Relaxed structures: Fm-3m GeTe(111) on P-3m1 SrZn2P2(0001)

2 cells of GeTe(111) on 2 of SrZn2P2(0001), with [10-1] along [11-20]; the film is strained by −3.2% and −3.2% in the plane and +3.1% along its normal. The learned potential PET-MAD placed the film on the substrate, for up to three pairs of terminations. DFT then relaxed up to 6 Å on each side of the interface, with the rest of the substrate held and the rest of the film rigid, and the same atoms of each slab alone.

The interface (14 Ge, 16 P, 8 Sr, 14 Te and 16 Zn atoms), relaxed in r2SCAN+rVV10:
68
Lattice="4.0681 0 0 0 7.0461 0 0 0 67.2" pbc="T T F"
Zn 2.032 1.176 7.263
Zn 4.066 4.699 7.263
P 4.065 2.349 7.61
P 2.031 5.872 7.61
Sr 4.066 0.001 9.676
Sr 2.032 3.524 9.676
P 2.033 1.174 11.612
P 4.067 4.697 11.612
Zn 0 2.349 12.275
Zn 2.034 5.872 12.275
Zn 2.034 1.174 14.118
Zn 0 4.697 14.118
P 0 2.349 14.785
P 2.034 5.872 14.785
Sr 0 0 16.736
Sr 2.034 3.523 16.736
P 2.034 1.174 18.687
P 0 4.697 18.687
Zn 0 2.349 19.354
Zn 2.034 5.872 19.354
Zn 2.034 1.174 21.197
Zn 0 4.697 21.197
P 0 2.349 21.864
P 2.034 5.872 21.864
Sr 0 0 23.815
Sr 2.034 3.523 23.815
P 2.034 1.174 25.766
P 0 4.697 25.766
Zn 0 2.349 26.433
Zn 2.034 5.872 26.433
Zn 2.034 1.174 28.276
Zn 0 4.697 28.276
P 4.067 2.343 28.939
P 2.034 5.87 28.942
Sr 2.032 3.525 30.888
Sr 4.067 7.042 30.912
P 4.065 4.684 32.918
P 2.032 1.191 32.95
Zn 2.032 5.873 33.348
Zn 4.066 2.343 33.352
Ge 2.009 5.795 35.817
Te 2.008 3.41 37.037
Te 4.044 0.063 37.062
Ge 4.042 4.574 38.629
Ge 2.006 1.073 39.135
Te 4.042 2.337 40.62
Te 2.008 5.804 40.676
Ge 2.008 3.445 42.41
Ge 4.042 6.968 42.41
Te 2.008 1.097 44.179
Te 4.042 4.62 44.179
Ge 4.042 2.271 45.949
Ge 2.008 5.794 45.949
Te 2.008 3.445 47.718
Te 4.042 6.968 47.718
Ge 2.008 1.097 49.488
Ge 4.042 4.62 49.488
Te 4.042 2.271 51.257
Te 2.008 5.794 51.257
Ge 2.008 3.445 53.027
Ge 4.042 6.968 53.027
Te 2.01 1.066 54.752
Te 4.041 4.59 54.858
Ge 2.007 5.855 56.36
Ge 4.042 2.294 56.841
Te 2.009 3.418 58.405
Te 4.044 6.893 58.468
Ge 2.01 1.095 59.868

The strained slab of Fm-3m GeTe(111) alone (14 Ge and 14 Te atoms), relaxed in r2SCAN+rVV10:
28
Lattice="4.0681 0 0 0 7.0461 0 0 0 38.4" pbc="T T F"
Ge 2.002 5.782 7.182
Te 4.036 0.01 8.535
Te 2.002 3.409 8.541
Ge 4.036 4.567 10.108
Ge 2.002 1.084 10.607
Te 4.036 2.332 12.098
Te 2.002 5.794 12.164
Ge 2.002 3.44 13.891
Ge 4.036 6.963 13.891
Te 2.002 1.091 15.661
Te 4.036 4.614 15.661
Ge 4.036 2.266 17.43
Ge 2.002 5.789 17.43
Te 2.002 3.44 19.2
Te 4.036 6.963 19.2
Ge 2.002 1.091 20.969
Ge 4.036 4.614 20.969
Te 4.036 2.266 22.739
Te 2.002 5.789 22.739
Ge 2.002 3.44 24.508
Ge 4.036 6.963 24.508
Te 2.005 1.061 26.233
Te 4.035 4.585 26.34
Ge 2.001 5.85 27.841
Ge 4.036 2.289 28.323
Te 2.003 3.413 29.886
Te 4.038 6.888 29.95
Ge 2.004 1.089 31.35
